Relaxed structures from a DFT study of I on Se's site in free-standing monolayer InSe

They can include metastable forms and reference structures, such as a clean host or a free molecule. Learned potentials proposed many of the starting structures, and made any amorphous part.

A slab (IIn72Se71, charge +2, net moment 1 μB), relaxed in r2SCAN+rVV10:
144
Lattice="24.0428 0 0 -12.0214 20.8217 0 0 0 21" pbc="T T F"
Se 0 2.315 7.812
Se 4.027 2.307 7.762
Se 8.016 2.315 7.763
Se 12.023 2.316 7.761
Se 16.03 2.313 7.763
Se 20.019 2.307 7.76
Se -2.005 5.804 7.76
Se 2.009 5.802 7.762
Se 6.007 5.782 7.773
Se 10.013 5.776 7.783
Se 14.033 5.776 7.785
Se 18.04 5.782 7.776
Se -4.005 9.256 7.762
Se 0.002 9.252 7.781
Se 4.009 9.255 7.762
Se 8.006 9.254 7.783
Se 12.024 9.255 7.823
Se 16.041 9.254 7.785
Se -6.011 12.724 7.762
Se -2.008 12.716 7.794
Se 2.013 12.716 7.794
Se 6.014 12.725 7.763
Se 10.015 12.735 7.785
Se 14.031 12.736 7.785
Se -8.013 16.195 7.764
Se -4.017 16.194 7.797
Se 0.003 16.195 7.831
Se 4.021 16.194 7.793
Se 8.016 16.196 7.764
Se 12.023 16.202 7.776
Se -10.002 19.653 7.765
Se -6.012 19.667 7.779
Se -2.006 19.677 7.795
Se 2.01 19.676 7.792
Se 6.015 19.667 7.779
Se 10.005 19.653 7.765
In 4.009 -0.002 9.047
In 20.034 -0.001 9.048
In 2.035 3.487 8.99
In 6.028 3.472 9.047
In 10.021 3.457 9.047
In 14.026 3.456 9.048
In 18.017 3.471 9.047
In 22.008 3.49 8.989
In 0 6.943 9.046
In 8.009 6.938 9.047
In 12.022 6.919 9.045
In 16.036 6.938 9.048
In -4.014 6.957 9.047
In 4.018 6.956 9.048
In -5.996 10.42 9.049
In 6.001 10.419 9.048
In 10 10.423 9.045
In 14.046 10.424 9.046
In -7.999 13.889 9.05
In 8.003 13.889 9.05
In 12.023 13.889 9.049
In -10.009 17.336 9.05
In 12.022 20.789 8.994
In 8.004 0.014 9.054
In 12.025 0.017 9.053
In 16.041 0.012 9.055
In -2.007 10.397 9.055
In 2.012 10.396 9.055
In -4.02 13.872 9.054
In 0.002 13.859 9.052
In 4.023 13.875 9.054
In 10.012 17.336 9.052
In -6.026 17.356 9.055
In -2.02 17.364 9.052
In 2.026 17.364 9.052
In 6.028 17.355 9.055
In 4.014 0.001 11.831
In 8.006 0.012 11.84
In 12.026 0.017 11.841
In 16.042 0.01 11.841
In 20.035 0 11.83
In 6.061 3.477 11.837
In 10.028 3.458 11.833
In 14.02 3.457 11.834
In 17.985 3.474 11.838
In 2.238 3.605 11.765
In 21.81 3.604 11.763
In 0.004 6.941 11.83
In 8.014 6.941 11.835
In 12.023 6.92 11.837
In 16.033 6.941 11.836
In -4.029 6.983 11.838
In 4.036 6.983 11.838
In -6 10.424 11.835
In -2.005 10.397 11.841
In 2.01 10.397 11.841
In 6.005 10.424 11.834
In 10.001 10.423 11.837
In 14.046 10.423 11.837
In -7.997 13.883 11.835
In -4.019 13.872 11.842
In 0.002 13.86 11.844
In 4.022 13.875 11.842
In 8.001 13.883 11.835
In 12.024 13.886 11.838
In 9.998 17.309 11.842
In 14.047 17.309 11.84
In -6.025 17.356 11.841
In -2.019 17.363 11.844
In 2.026 17.364 11.844
In 6.027 17.356 11.841
In 12.023 20.555 11.768
Se 4.045 2.312 13.132
Se 8.029 2.315 13.131
Se 12.023 2.319 13.128
Se 16.017 2.314 13.132
Se 20.002 2.311 13.132
Se -2.017 5.815 13.131
Se 2.022 5.816 13.132
Se 6.012 5.785 13.115
Se 10.014 5.777 13.1
Se 14.032 5.776 13.099
Se 18.037 5.784 13.113
Se 0.002 9.243 13.114
Se -4.012 9.267 13.134
Se 4.016 9.267 13.133
Se 8.008 9.254 13.101
Se 12.024 9.255 13.061
Se 16.039 9.255 13.101
Se -6.012 12.723 13.129
Se -2.007 12.716 13.103
Se 2.012 12.716 13.103
Se 6.016 12.723 13.127
Se 10.015 12.733 13.101
Se 14.031 12.734 13.101
Se -8.006 16.184 13.134
Se -4.016 16.194 13.101
Se 0.003 16.196 13.067
Se 4.02 16.195 13.104
Se 8.008 16.183 13.135
Se 12.023 16.197 13.118
Se -9.995 19.637 13.133
Se 9.999 19.636 13.134
Se -6.017 19.671 13.117
Se -2.006 19.677 13.101
Se 2.011 19.676 13.105
Se 6.023 19.671 13.117
I 0 2.315 13.24

A slab (IIn72Se71, charge +1), relaxed in r2SCAN+rVV10:
144
Lattice="24.0428 0 0 -12.0214 20.8217 0 0 0 21" pbc="T T F"
Se 0.001 2.314 7.79
Se 4.029 2.307 7.765
Se 8.022 2.312 7.771
Se 12.023 2.311 7.768
Se 16.023 2.312 7.77
Se 20.016 2.307 7.765
Se -2.008 5.806 7.765
Se 2.009 5.806 7.765
Se 6.016 5.786 7.773
Se 10.021 5.784 7.768
Se 14.024 5.784 7.768
Se 18.029 5.787 7.773
Se -4.007 9.261 7.77
Se 0.001 9.26 7.775
Se 4.009 9.261 7.77
Se 8.016 9.256 7.767
Se 12.022 9.254 7.766
Se 16.029 9.256 7.768
Se -6.007 12.726 7.768
Se -2.002 12.726 7.772
Se 2.004 12.727 7.772
Se 6.009 12.726 7.767
Se 10.018 12.723 7.766
Se 14.027 12.723 7.767
Se -8.008 16.191 7.769
Se -4.004 16.194 7.772
Se 0.001 16.195 7.771
Se 4.006 16.194 7.771
Se 8.01 16.191 7.769
Se 12.022 16.19 7.771
Se -10.001 19.651 7.766
Se -6.004 19.662 7.774
Se -2.001 19.664 7.772
Se 2.003 19.664 7.772
Se 6.006 19.662 7.773
Se 10.003 19.651 7.763
In 8.025 -0.001 9.049
In 12.022 0 9.049
In 16.019 -0.001 9.049
In 2.031 3.486 8.978
In 6.036 3.478 9.046
In 10.027 3.474 9.046
In 14.018 3.474 9.046
In 18.008 3.478 9.045
In 22.014 3.486 8.979
In 8.027 6.948 9.046
In 12.022 6.944 9.045
In 16.018 6.948 9.046
In 0.001 6.957 9.043
In 4.027 6.959 9.045
In 20.017 6.959 9.046
In -2.007 10.421 9.05
In 2.009 10.421 9.05
In 6.018 10.417 9.045
In 10.021 10.41 9.044
In 14.023 10.41 9.044
In 18.026 10.417 9.045
In -8.012 13.873 9.044
In -4.006 13.882 9.049
In 0.001 13.884 9.049
In 4.008 13.882 9.048
In 8.014 13.873 9.044
In 12.022 13.868 9.044
In -6.004 17.344 9.049
In 6.005 17.344 9.048
In 10.013 17.327 9.044
In 14.032 17.326 9.045
In -2 17.35 9.049
In 2.002 17.35 9.049
In -7.999 20.813 9.042
In 8.001 20.813 9.041
In 12.021 20.792 8.979
In 12.022 -0.001 11.835
In 6.068 3.481 11.834
In 10.034 3.475 11.831
In 14.011 3.475 11.831
In 17.976 3.482 11.833
In 2.235 3.603 11.753
In 21.809 3.603 11.753
In 12.022 6.945 11.831
In 0.001 6.961 11.825
In 4.045 6.985 11.833
In 8.032 6.951 11.832
In 16.012 6.951 11.832
In 19.999 6.985 11.834
In -2.006 10.423 11.835
In 2.008 10.423 11.835
In 6.023 10.422 11.831
In 10.022 10.409 11.83
In 14.022 10.409 11.83
In 18.022 10.422 11.831
In -4.005 13.882 11.834
In 0.001 13.886 11.834
In 4.007 13.882 11.834
In 8.012 13.867 11.83
In 12.022 13.862 11.83
In 16.033 13.867 11.83
In -6.001 17.343 11.834
In -1.999 17.35 11.834
In 2.001 17.349 11.834
In 6.003 17.343 11.833
In 10 17.298 11.832
In 14.045 17.297 11.832
In 12.022 20.558 11.754
In -7.994 20.812 11.825
In -3.994 20.818 11.834
In 3.996 20.819 11.834
In 7.997 20.812 11.824
Se 4.046 2.312 13.115
Se 8.036 2.31 13.117
Se 12.023 2.311 13.115
Se 16.01 2.31 13.117
Se 19.999 2.311 13.115
Se -2.02 5.818 13.115
Se 2.022 5.817 13.115
Se 6.022 5.791 13.109
Se 10.023 5.785 13.111
Se 14.022 5.785 13.111
Se 18.022 5.79 13.11
Se -4.013 9.274 13.118
Se 0.001 9.256 13.109
Se 4.015 9.274 13.117
Se 8.018 9.258 13.11
Se 12.022 9.255 13.11
Se 16.027 9.258 13.111
Se -6.008 12.726 13.114
Se -2.001 12.728 13.114
Se 2.003 12.728 13.113
Se 6.01 12.726 13.114
Se 10.017 12.721 13.11
Se 14.027 12.721 13.11
Se -8 16.18 13.117
Se -4.003 16.195 13.113
Se 0.001 16.195 13.114
Se 4.005 16.194 13.113
Se 8.002 16.18 13.115
Se 12.022 16.182 13.108
Se -9.996 19.633 13.112
Se 9.998 19.633 13.114
Se -6.008 19.664 13.11
Se -2 19.662 13.113
Se 2.002 19.662 13.113
Se 6.01 19.664 13.108
I 0.002 2.314 13.237

A slab (IIn72Se71, net moment 1 μB), relaxed in r2SCAN+rVV10:
144
Lattice="24.0428 0 0 -12.0214 20.8217 0 0 0 21" pbc="T T F"
Se -0.08 2.266 7.702
Se 4.029 2.314 7.838
Se 16.01 2.313 7.848
Se 19.993 2.306 7.821
Se -1.999 5.808 7.844
Se 2.014 5.802 7.836
Se 18.025 5.789 7.844
Se -4.005 9.264 7.845
Se -8.004 16.191 7.846
Se 8.005 16.179 7.848
Se 12.023 16.186 7.844
Se 9.99 19.631 7.821
Se -9.994 19.656 7.844
Se 5.994 19.655 7.843
Se 8.006 2.321 7.881
Se 12.009 2.316 7.871
Se 5.999 5.777 7.937
Se 10.007 5.784 7.883
Se 14.017 5.786 7.859
Se 4.01 9.246 7.878
Se 8.009 9.245 7.882
Se 0.008 9.259 7.878
Se 12.017 9.251 7.864
Se 16.028 9.257 7.851
Se -6.005 12.727 7.851
Se -1.999 12.728 7.857
Se 2.005 12.72 7.871
Se 6.007 12.713 7.87
Se 10.016 12.716 7.858
Se 14.028 12.721 7.851
Se -4.002 16.197 7.857
Se -0.001 16.194 7.862
Se 4.001 16.188 7.859
Se -6.003 19.67 7.879
Se -2.007 19.669 7.872
Se 1.994 19.664 7.859
In 24.028 0 9.02
In 1.926 3.426 9.046
In 22.033 3.456 9.018
In 4.014 0.027 9.133
In 12.017 0.003 9.143
In 16.018 0 9.125
In 14.013 3.473 9.134
In 18.008 3.476 9.116
In 0.027 6.934 9.132
In 12.015 6.94 9.144
In 16.021 6.945 9.126
In -4.016 6.952 9.115
In -6.01 10.414 9.124
In -2.002 10.416 9.134
In 10.014 10.406 9.144
In 14.023 10.409 9.13
In -8.011 13.88 9.124
In -4.002 13.884 9.131
In 0.003 13.881 9.139
In 4.007 13.876 9.143
In 8.011 13.869 9.134
In 12.022 13.872 9.126
In -10.012 17.337 9.116
In 2.001 17.35 9.135
In 6.006 17.342 9.125
In 10.011 17.327 9.116
In -6.006 17.35 9.134
In -2.002 17.354 9.139
In 8 20.813 9.098
In 8.019 0.017 9.155
In 5.985 3.46 9.205
In 10.004 3.468 9.156
In 3.985 6.927 9.201
In 8.013 6.94 9.177
In 2.021 10.407 9.155
In 6.002 10.4 9.155
In 2.757 3.906 11.654
In 21.908 3.566 11.8
In 12.039 20.661 11.802
In 4.027 0.029 11.92
In 8.029 0.01 11.943
In 12.028 0.002 11.929
In 16.03 0.002 11.91
In 20.035 -0.001 11.881
In 10.037 3.47 11.942
In 14.029 3.475 11.919
In 18.008 3.481 11.901
In 0.035 6.944 11.919
In 12.026 6.943 11.929
In 16.025 6.947 11.911
In -4.027 6.973 11.899
In -6.011 10.418 11.909
In -1.999 10.423 11.917
In 2.021 10.417 11.942
In 6.019 10.425 11.942
In 10.023 10.414 11.928
In 14.027 10.412 11.915
In -8.008 13.877 11.909
In -4 13.885 11.916
In 0.004 13.885 11.923
In 4.012 13.886 11.928
In 8.02 13.882 11.918
In 12.025 13.874 11.911
In -9.999 17.318 11.9
In -5.998 17.349 11.917
In 10.015 17.326 11.901
In -1.997 17.352 11.924
In 2.007 17.353 11.92
In 6.013 17.351 11.91
In 6.057 3.462 11.993
In 4.022 6.977 11.989
In 8.032 6.952 11.96
Se 12.047 2.312 13.208
Se 16.035 2.313 13.192
Se 20.035 2.319 13.156
I 0.08 2.359 13.233
Se -2.018 5.798 13.161
Se 6.041 5.801 13.246
Se 10.041 5.785 13.221
Se 14.036 5.786 13.198
Se 18.033 5.789 13.181
Se -4.009 9.266 13.192
Se -0.005 9.263 13.191
Se 8.027 9.274 13.221
Se 12.031 9.26 13.2
Se 16.034 9.258 13.188
Se -6.007 12.727 13.189
Se -2.002 12.731 13.198
Se 2.006 12.739 13.206
Se 6.022 12.746 13.207
Se 10.026 12.733 13.197
Se 14.031 12.727 13.188
Se -8.005 16.187 13.192
Se -4.001 16.193 13.198
Se 0.007 16.198 13.199
Se 4.015 16.205 13.196
Se 8.017 16.2 13.192
Se 12.026 16.193 13.181
Se -10.012 19.645 13.162
Se -6.006 19.656 13.192
Se -1.989 19.658 13.207
Se 2.017 19.666 13.196
Se 6.026 19.673 13.177
Se 10.023 19.661 13.157
Se 4.066 2.264 13.296
Se 8.077 2.299 13.257
Se 1.988 5.86 13.298
Se 4.027 9.31 13.255

A slab (IIn72Se71, net moment 1 μB), relaxed in r2SCAN+rVV10:
144
Lattice="24.0428 0 0 -12.0214 20.8217 0 0 0 21" pbc="T T F"
Se -9.905 19.618 7.392
Se 9.905 19.618 7.384
Se 10.012 12.712 7.543
Se 14.031 12.712 7.543
Se -7.985 16.164 7.532
Se 7.987 16.165 7.529
Se 12.022 16.193 7.516
Se 0 2.222 7.612
Se 8.007 2.315 7.597
Se 12.021 2.312 7.593
Se 16.034 2.316 7.594
Se 6.009 5.773 7.598
Se 10.015 5.778 7.59
Se 14.026 5.779 7.589
Se 18.033 5.775 7.596
Se -3.994 9.229 7.595
Se 0 9.226 7.613
Se 3.994 9.229 7.596
Se 8.008 9.242 7.579
Se 12.021 9.244 7.568
Se 16.034 9.243 7.578
Se -5.995 12.703 7.564
Se -1.997 12.704 7.588
Se 1.998 12.704 7.589
Se 5.996 12.703 7.564
Se -3.991 16.182 7.566
Se 0 16.185 7.58
Se 3.991 16.182 7.563
Se -5.986 19.664 7.569
Se -1.998 19.664 7.583
Se 1.997 19.664 7.582
Se 5.985 19.664 7.564
Se 3.984 2.325 7.659
Se 20.058 2.326 7.654
Se -1.988 5.732 7.688
Se 1.989 5.732 7.691
In 12.019 20.567 8.704
In 10.018 10.411 8.837
In 14.023 10.411 8.837
In -8.008 13.867 8.824
In -4.005 13.872 8.848
In 4.005 13.873 8.846
In 8.008 13.869 8.822
In 12.021 13.884 8.8
In -6.005 17.338 8.826
In 6.005 17.338 8.822
In -10 17.361 8.765
In 10 17.365 8.762
In -8.025 20.775 8.83
In 8.025 20.775 8.822
In -1.936 3.39 8.922
In 1.935 3.389 8.926
In 6.018 3.472 8.891
In 10.017 3.467 8.868
In 14.025 3.467 8.867
In 18.023 3.473 8.886
In 0 6.941 8.929
In 4.019 6.928 8.889
In 8.015 6.937 8.867
In 12.021 6.94 8.858
In 16.027 6.938 8.865
In 20.024 6.927 8.887
In -6.005 10.4 8.852
In -2.002 10.399 8.877
In 2.002 10.399 8.877
In 6.005 10.401 8.853
In 0 13.874 8.86
In -2.002 17.346 8.853
In 2.002 17.346 8.852
In -4 20.816 8.863
In 0 20.817 8.865
In 4 20.817 8.86
In 0.015 0.073 11.502
In 16.031 -0.001 11.643
In 12.021 6.946 11.643
In -6.022 10.431 11.637
In 6.022 10.432 11.637
In 10.022 10.421 11.622
In 14.019 10.421 11.622
In -8.021 13.892 11.608
In -4.013 13.887 11.633
In 0 13.887 11.644
In 4.013 13.888 11.632
In 8.023 13.895 11.606
In 12.021 13.89 11.583
In -6.015 17.347 11.612
In 6.016 17.349 11.607
In -10.022 17.389 11.554
In -2.005 17.352 11.638
In 2.006 17.352 11.637
In 10.027 17.396 11.551
In -8.04 20.792 11.618
In -4.007 20.819 11.646
In 0.001 20.818 11.649
In 8.042 20.796 11.61
In 2.067 3.518 11.727
In 6.035 3.482 11.673
In 10.021 3.471 11.654
In 14.021 3.471 11.652
In 18.005 3.484 11.668
In 21.972 3.524 11.723
In 8.023 6.946 11.653
In 16.019 6.947 11.651
In 0 6.972 11.707
In 4.048 6.983 11.668
In 19.994 6.984 11.666
In -2.007 10.422 11.663
In 2.007 10.422 11.663
Se 12.021 16.218 12.82
Se 4.035 2.282 12.936
Se 8.026 2.307 12.939
Se 12.021 2.31 12.927
Se 16.017 2.308 12.936
Se 20.005 2.284 12.932
Se 10.024 5.787 12.926
Se 14.018 5.787 12.925
Se 18.014 5.794 12.948
Se -4.026 9.29 12.939
Se 4.026 9.29 12.94
Se 8.023 9.268 12.91
Se 12.021 9.265 12.906
Se 16.018 9.268 12.91
Se -6.025 12.743 12.905
Se -2.009 12.741 12.921
Se 2.01 12.741 12.921
Se 6.026 12.745 12.904
Se 10.027 12.74 12.882
Se 14.015 12.74 12.882
Se -8.035 16.208 12.864
Se -4.016 16.2 12.905
Se 0.001 16.201 12.915
Se 4.017 16.201 12.903
Se 8.038 16.213 12.859
Se -10.053 19.669 12.871
Se -6.021 19.658 12.895
Se -2.004 19.661 12.922
Se 2.008 19.661 12.92
Se 6.026 19.66 12.89
Se 10.062 19.681 12.86
Se -2.047 5.85 12.962
Se 2.046 5.849 12.963
Se 6.028 5.794 12.951
Se 0 9.288 12.963
I -0.005 2.63 13.616

A slab (IIn72Se71, net moment 1 μB), relaxed in r2SCAN+rVV10:
144
Lattice="24.0428 0 0 -12.0214 20.8217 0 0 0 21" pbc="T T F"
Se 0.017 2.325 7.392
Se 8.011 2.317 7.434
Se 12.018 2.311 7.423
Se 16.019 2.305 7.419
Se 20.006 2.276 7.378
Se -1.986 5.816 7.379
Se 6.027 5.793 7.43
Se 10.028 5.788 7.43
Se 14.031 5.783 7.419
Se 18.035 5.774 7.407
Se 4.009 9.249 7.435
Se -4.005 9.253 7.419
Se 0.01 9.251 7.422
Se 8.023 9.26 7.43
Se 12.03 9.259 7.424
Se 16.036 9.254 7.424
Se -6.014 12.723 7.43
Se -2.007 12.72 7.424
Se 1.999 12.713 7.434
Se 6.007 12.723 7.424
Se 10.021 12.73 7.42
Se 14.029 12.73 7.425
Se -8.015 16.197 7.42
Se -4.013 16.194 7.424
Se -0.011 16.188 7.427
Se 3.99 16.182 7.423
Se 8.003 16.191 7.42
Se 12.015 16.202 7.408
Se -9.984 19.665 7.385
Se -6.009 19.674 7.423
Se -2.016 19.666 7.434
Se 1.985 19.656 7.422
Se 5.986 19.65 7.417
Se 9.974 19.659 7.383
Se 3.979 2.347 7.528
Se 2.019 5.742 7.527
In 22.013 3.477 8.619
In 12.014 20.803 8.624
In 8.007 0.003 8.713
In 12.012 -0.001 8.703
In 6.034 3.495 8.725
In 10.023 3.473 8.702
In 14.023 3.47 8.695
In 18.035 3.459 8.679
In -4 6.93 8.681
In 4.04 6.948 8.725
In 12.035 6.946 8.699
In 16.04 6.936 8.691
In -0.009 6.95 8.713
In 8.031 6.95 8.708
In -6.003 10.408 8.703
In -2.001 10.404 8.696
In 2.003 10.402 8.713
In 6.016 10.414 8.703
In 10.03 10.42 8.7
In 14.034 10.416 8.699
In -8.013 13.889 8.704
In -4.009 13.88 8.7
In -0.007 13.874 8.703
In 4.002 13.874 8.703
In 8.014 13.88 8.696
In 12.024 13.893 8.692
In -2.012 17.348 8.703
In 1.992 17.344 8.701
In 5.994 17.341 8.695
In -10.023 17.362 8.683
In -6.015 17.357 8.696
In 10.01 17.359 8.681
In -8.009 20.809 8.715
In 3.989 20.812 8.694
In 7.99 20.808 8.696
In 1.931 3.429 8.8
In 23.826 0.208 11.428
In 22.109 3.176 11.421
In 3.978 0.007 11.493
In 7.995 0.003 11.5
In 6.087 3.505 11.502
In 10.046 3.475 11.488
In 14.037 3.469 11.48
In 18.048 3.457 11.465
In -3.96 6.867 11.464
In -0.009 6.91 11.492
In 12.046 6.949 11.484
In 16.05 6.935 11.477
In 4.075 6.988 11.503
In 8.046 6.959 11.494
In -5.992 10.392 11.489
In -2.001 10.393 11.481
In 1.997 10.391 11.5
In 6.029 10.432 11.488
In 10.038 10.427 11.484
In 14.041 10.419 11.484
In -8.02 13.905 11.489
In -4.012 13.877 11.485
In -0.011 13.87 11.488
In 3.997 13.868 11.488
In 8.02 13.892 11.481
In 12.028 13.902 11.478
In -2.018 17.346 11.488
In 1.988 17.342 11.487
In 5.988 17.332 11.479
In -10.056 17.426 11.465
In -6.024 17.361 11.482
In 10.015 17.371 11.467
In -0.016 20.819 11.488
In 3.979 20.811 11.478
In 7.954 20.788 11.488
In 2.101 3.525 11.618
Se 16.038 2.306 12.747
Se -1.97 5.598 12.66
Se 18.052 5.765 12.744
Se -3.987 9.197 12.741
Se -8.052 16.238 12.743
Se 8.013 16.207 12.748
Se 12.015 16.22 12.746
Se -10.158 19.783 12.662
Se 4.111 2.319 12.788
Se 8.057 2.316 12.782
Se 12.039 2.311 12.764
Se 20.018 2.273 12.767
Se 6.054 5.808 12.793
Se 10.045 5.79 12.762
Se 14.045 5.783 12.755
Se 2.059 5.869 12.788
Se -0.01 9.226 12.769
Se 16.039 9.247 12.758
Se 4.031 9.289 12.782
Se 8.034 9.274 12.763
Se 12.037 9.263 12.759
Se -6.016 12.72 12.754
Se -2.014 12.708 12.76
Se 1.992 12.711 12.763
Se 6.018 12.741 12.764
Se 10.027 12.741 12.756
Se 14.024 12.736 12.758
Se -4.025 16.192 12.76
Se -0.016 16.185 12.762
Se 3.988 16.18 12.762
Se 5.961 19.636 12.765
Se -6.038 19.669 12.771
Se -2.02 19.661 12.763
Se 1.981 19.655 12.762
Se 9.974 19.672 12.768
I 0.274 2.462 13.622

A slab (IIn72Se71, net moment 1 μB), relaxed in r2SCAN+rVV10:
144
Lattice="24.0428 0 0 -12.0214 20.8217 0 0 0 21" pbc="T T F"
Se 0.001 2.313 7.785
Se 4.032 2.306 7.759
Se 8.023 2.312 7.761
Se 12.023 2.312 7.757
Se 16.023 2.312 7.762
Se 20.013 2.305 7.76
Se -2.008 5.809 7.76
Se 2.009 5.809 7.759
Se 6.016 5.787 7.767
Se 10.021 5.784 7.759
Se 14.025 5.784 7.76
Se 18.029 5.786 7.768
Se -4.008 9.261 7.761
Se 0.001 9.261 7.766
Se 4.01 9.262 7.761
Se 8.016 9.256 7.759
Se 12.022 9.254 7.758
Se 16.029 9.255 7.759
Se -6.008 12.726 7.757
Se -2.002 12.727 7.76
Se 2.004 12.727 7.76
Se 6.01 12.726 7.757
Se 10.018 12.723 7.759
Se 14.026 12.723 7.759
Se -8.008 16.19 7.76
Se -4.004 16.194 7.76
Se 0.001 16.195 7.758
Se 4.006 16.194 7.76
Se 8.01 16.19 7.762
Se 12.022 16.191 7.767
Se -9.999 19.649 7.761
Se 10 19.649 7.76
Se -6.004 19.662 7.765
Se -2.001 19.664 7.76
Se 2.003 19.664 7.76
Se 6.006 19.662 7.766
In 8.025 -0.001 9.039
In 12.022 0 9.037
In 16.02 -0.001 9.04
In 2.031 3.486 8.971
In 6.036 3.477 9.039
In 10.027 3.473 9.036
In 14.018 3.473 9.036
In 18.008 3.476 9.04
In 22.014 3.486 8.973
In 8.026 6.947 9.038
In 12.022 6.944 9.036
In 16.019 6.947 9.039
In 0.001 6.958 9.037
In 4.026 6.96 9.039
In 20.018 6.959 9.04
In -6.016 10.417 9.035
In -2.007 10.421 9.039
In 2.009 10.421 9.039
In 6.018 10.417 9.035
In 10.021 10.41 9.035
In 14.024 10.41 9.035
In -8.011 13.874 9.035
In -4.006 13.882 9.036
In 0.001 13.884 9.036
In 4.008 13.882 9.037
In 8.013 13.873 9.035
In 12.022 13.869 9.038
In -6.004 17.344 9.039
In 6.005 17.344 9.04
In 10.012 17.327 9.04
In 14.033 17.326 9.039
In -2 17.35 9.036
In 2.002 17.35 9.036
In -7.999 20.813 9.038
In 8 20.813 9.038
In 12.021 20.792 8.976
In 12.022 -0.001 11.825
In 6.067 3.48 11.83
In 10.034 3.475 11.824
In 14.011 3.475 11.824
In 17.977 3.481 11.831
In 2.235 3.603 11.752
In 21.81 3.604 11.754
In 12.022 6.945 11.824
In 0.001 6.962 11.823
In 4.044 6.984 11.83
In 8.032 6.95 11.826
In 16.013 6.95 11.827
In 20 6.984 11.831
In -2.005 10.424 11.827
In 2.007 10.424 11.827
In 6.022 10.422 11.823
In 10.022 10.409 11.824
In 14.023 10.409 11.824
In 18.022 10.422 11.823
In -4.005 13.882 11.824
In 0.001 13.886 11.823
In 4.006 13.882 11.825
In 8.011 13.867 11.824
In 12.022 13.863 11.826
In 16.033 13.867 11.823
In -6 17.343 11.826
In -1.999 17.35 11.823
In 2 17.349 11.823
In 6.002 17.343 11.827
In 10 17.299 11.831
In 14.045 17.298 11.83
In 12.022 20.558 11.755
In -7.993 20.812 11.823
In -3.994 20.818 11.827
In 3.996 20.818 11.827
In 7.996 20.811 11.824
Se 4.049 2.31 13.115
Se 8.038 2.309 13.11
Se 12.022 2.31 13.106
Se 16.007 2.308 13.112
Se 19.995 2.31 13.115
Se -2.02 5.822 13.115
Se 2.022 5.821 13.114
Se 6.024 5.791 13.105
Se 10.024 5.784 13.104
Se 14.021 5.784 13.104
Se 18.021 5.791 13.106
Se -4.013 9.277 13.111
Se 0.001 9.261 13.103
Se 4.015 9.277 13.111
Se 8.018 9.259 13.104
Se 12.023 9.255 13.103
Se 16.027 9.259 13.104
Se -6.006 12.727 13.105
Se -2.001 12.731 13.104
Se 2.002 12.731 13.104
Se 6.008 12.727 13.106
Se 10.017 12.72 13.104
Se 14.028 12.72 13.103
Se -7.997 16.178 13.111
Se -4 16.194 13.103
Se 0.001 16.195 13.103
Se 4.002 16.194 13.104
Se 7.999 16.178 13.111
Se 12.023 16.18 13.106
Se -9.993 19.631 13.113
Se 9.995 19.631 13.116
Se -6.003 19.662 13.104
Se -1.999 19.661 13.104
Se 2 19.661 13.104
Se 6.005 19.662 13.104
I 0.002 2.314 13.243
